Relaxed structures: Fm-3m Cu(100) on Pm-3m PbTiO3(100)

5 cells of Cu(100) on 2 of PbTiO3(100), with [031] along [011]; the film is strained by −1.5% and −1.5% in the plane and +2.0% along its normal. The learned potential PET-MAD placed the film on the substrate, for up to three pairs of terminations. DFT then relaxed up to 6 Å on each side of the interface, with the rest of the substrate held and the rest of the film rigid, and the same atoms of each slab alone.

The interface (Cu35O30Pb10Ti10), relaxed in r2SCAN+rVV10:
85
Lattice="3.9296 3.9296 0 -3.9296 3.9296 0 0 0 44.8" pbc="T T F"
O 1.829 1.958 7.141
O 1.829 5.888 7.141
Pb -3.491 3.977 7.155
Pb 0.438 3.977 7.155
Ti -1.837 1.986 9.015
O -2.087 3.921 9.024
O 1.842 3.921 9.024
Ti -1.837 5.916 9.015
O -0.039 1.934 9.062
O -0.039 5.864 9.062
O 1.879 1.951 11.037
O 1.879 5.88 11.037
Pb -3.72 3.962 11.07
Pb 0.21 3.962 11.07
Ti -1.965 1.965 12.998
O 0 1.965 12.998
Ti 1.965 1.965 12.998
O -1.965 3.93 12.998
O 1.965 3.93 12.998
O 0 5.894 12.998
Pb 0 0 14.963
O -1.965 1.965 14.963
O 1.965 1.965 14.963
Pb 0 3.93 14.963
Ti -1.965 1.965 16.927
O 0 1.965 16.927
Ti 1.965 1.965 16.927
O -1.965 3.93 16.927
O 1.965 3.93 16.927
O 0 5.894 16.927
Pb 0 0 18.892
O -1.965 1.965 18.892
O 1.965 1.965 18.892
Pb 0 3.93 18.892
Ti 1.912 1.925 20.826
Ti 1.911 5.855 20.817
O 0.035 1.964 20.865
O -1.878 3.957 20.862
O 1.976 3.953 20.858
O 0.033 5.967 20.851
O -1.913 1.999 22.828
Pb 3.812 3.837 22.845
Pb -0.109 3.861 22.837
O -1.883 5.954 22.865
Ti 1.9 5.817 24.702
Ti 1.86 1.896 24.764
O 0.02 2.307 24.835
O -2.258 3.944 24.83
O 2.318 3.971 24.858
O 0.05 5.59 24.857
Cu -0.295 2.669 26.842
Cu -2.634 3.638 26.847
Cu 2.693 4.231 26.853
Cu 0.297 5.2 26.867
Cu 1.979 1.985 27.292
Cu -1.948 1.977 28.622
Cu 0.346 1.161 28.764
Cu 1.161 3.615 28.768
Cu -1.135 4.272 28.769
Cu -0.312 6.726 28.772
Cu -1.949 5.908 30.54
Cu -0.379 2.748 30.572
Cu -2.717 3.549 30.573
Cu 2.75 4.34 30.571
Cu 0.412 5.14 30.572
Cu 0.409 1.193 32.382
Cu -1.949 1.979 32.382
Cu 1.195 3.551 32.382
Cu -1.163 4.337 32.382
Cu -0.377 6.694 32.382
Cu -0.376 2.765 34.173
Cu -2.734 3.551 34.173
Cu 2.767 4.337 34.173
Cu 0.409 5.123 34.173
Cu -1.948 5.909 34.173
Cu 0.408 1.191 35.983
Cu -1.95 1.977 35.983
Cu 1.194 3.549 35.983
Cu -1.164 4.335 35.983
Cu -0.378 6.692 35.983
Cu -0.377 2.762 37.738
Cu -2.735 3.548 37.738
Cu 2.767 4.334 37.738
Cu 0.409 5.12 37.738
Cu -1.949 5.906 37.738

The strained slab of Fm-3m Cu(100) alone (Cu35), relaxed in r2SCAN+rVV10:
35
Lattice="3.9296 3.9296 0 -3.9296 3.9296 0 0 0 24" pbc="T T F"
Cu -0.371 2.765 6.603
Cu -2.729 3.551 6.603
Cu 2.772 4.337 6.603
Cu 0.414 5.123 6.603
Cu -1.943 5.908 6.602
Cu 0.414 1.194 8.371
Cu -1.944 1.979 8.37
Cu 1.2 3.551 8.37
Cu -1.158 4.337 8.371
Cu -0.372 6.695 8.371
Cu -0.372 2.766 10.188
Cu -2.729 3.552 10.187
Cu 2.772 4.338 10.188
Cu 0.414 5.123 10.187
Cu -1.944 5.909 10.187
Cu 0.415 1.194 12.002
Cu -1.943 1.98 12.002
Cu 1.2 3.552 12.002
Cu -1.157 4.338 12.002
Cu -0.371 6.696 12.002
Cu -0.371 2.766 13.794
Cu -2.729 3.552 13.794
Cu 2.773 4.338 13.794
Cu 0.415 5.124 13.794
Cu -1.943 5.91 13.794
Cu 0.413 1.192 15.603
Cu -1.945 1.978 15.603
Cu 1.199 3.55 15.603
Cu -1.159 4.336 15.603
Cu -0.373 6.693 15.603
Cu -0.372 2.763 17.358
Cu -2.729 3.549 17.358
Cu 2.772 4.335 17.358
Cu 0.414 5.121 17.358
Cu -1.944 5.907 17.358

The interface (Cu35O30Pb10Ti10), relaxed in r2SCAN+rVV10:
85
Lattice="3.9296 3.9296 0 -3.9296 3.9296 0 0 0 44.8" pbc="T T F"
O 0.057 2.022 7.048
O 0.057 5.951 7.048
O -1.902 3.98 7.052
O 2.028 3.98 7.052
Ti 1.885 1.895 7.192
Ti 1.885 5.824 7.192
Pb -0.123 3.829 8.883
Pb 3.807 3.829 8.883
O -1.912 2.011 9.016
O -1.912 5.941 9.016
Ti 1.895 1.903 11.037
O 0.043 2.012 11.015
O -1.908 3.965 11.016
O 2.021 3.965 11.016
Ti 1.895 5.833 11.037
O 0.042 5.941 11.015
Pb 0 0 12.957
O -1.965 1.965 12.957
O 1.965 1.965 12.957
Pb 0 3.93 12.957
Ti -1.965 1.965 14.922
O 0 1.965 14.922
Ti 1.965 1.965 14.922
O -1.965 3.93 14.922
O 1.965 3.93 14.922
O 0 5.894 14.922
Pb 0 0 16.887
O -1.965 1.965 16.887
O 1.965 1.965 16.887
Pb 0 3.93 16.887
Ti -1.965 1.965 18.851
O 0 1.965 18.851
Ti 1.965 1.965 18.851
O -1.965 3.93 18.851
O 1.965 3.93 18.851
O 0 5.894 18.851
O 1.977 2.031 20.816
Pb 0.112 3.864 20.769
O 1.865 5.896 20.813
Pb 0.093 7.755 20.771
O -0.025 2.174 22.628
O -2.187 3.946 22.703
Ti -1.848 1.899 22.812
Ti -1.899 5.803 22.799
O 2.084 3.95 22.877
O -0.033 5.775 22.901
Pb -3.727 3.782 24.63
O 1.603 1.859 24.716
O -1.756 2.199 24.736
Pb 0.16 3.726 24.675
Cu 1.137 1.573 26.945
Cu -1.391 2.31 26.866
Cu 1.853 3.91 27.161
Cu -0.477 4.7 27.164
Cu 0.238 7.061 27.217
Cu -0.495 0.821 28.841
Cu 0.253 3.091 28.832
Cu -2.074 3.909 28.847
Cu 1.085 5.486 28.894
Cu -1.319 6.261 28.903
Cu 1.06 1.551 30.689
Cu -1.294 2.346 30.689
Cu 1.848 3.913 30.679
Cu -0.506 4.691 30.683
Cu 0.274 7.065 30.679
Cu -0.509 0.769 32.502
Cu 0.277 3.127 32.502
Cu -2.081 3.913 32.502
Cu 1.063 5.485 32.502
Cu -1.295 6.271 32.502
Cu 1.063 1.556 34.294
Cu -1.295 2.341 34.294
Cu 1.849 3.913 34.294
Cu -0.509 4.699 34.294
Cu 0.277 7.057 34.294
Cu -0.511 0.767 36.103
Cu 0.275 3.125 36.103
Cu -2.082 3.911 36.103
Cu 1.061 5.483 36.103
Cu -1.297 6.269 36.103
Cu 1.062 1.552 37.858
Cu -1.296 2.338 37.858
Cu 1.848 3.91 37.858
Cu -0.51 4.696 37.858
Cu 0.276 7.054 37.858
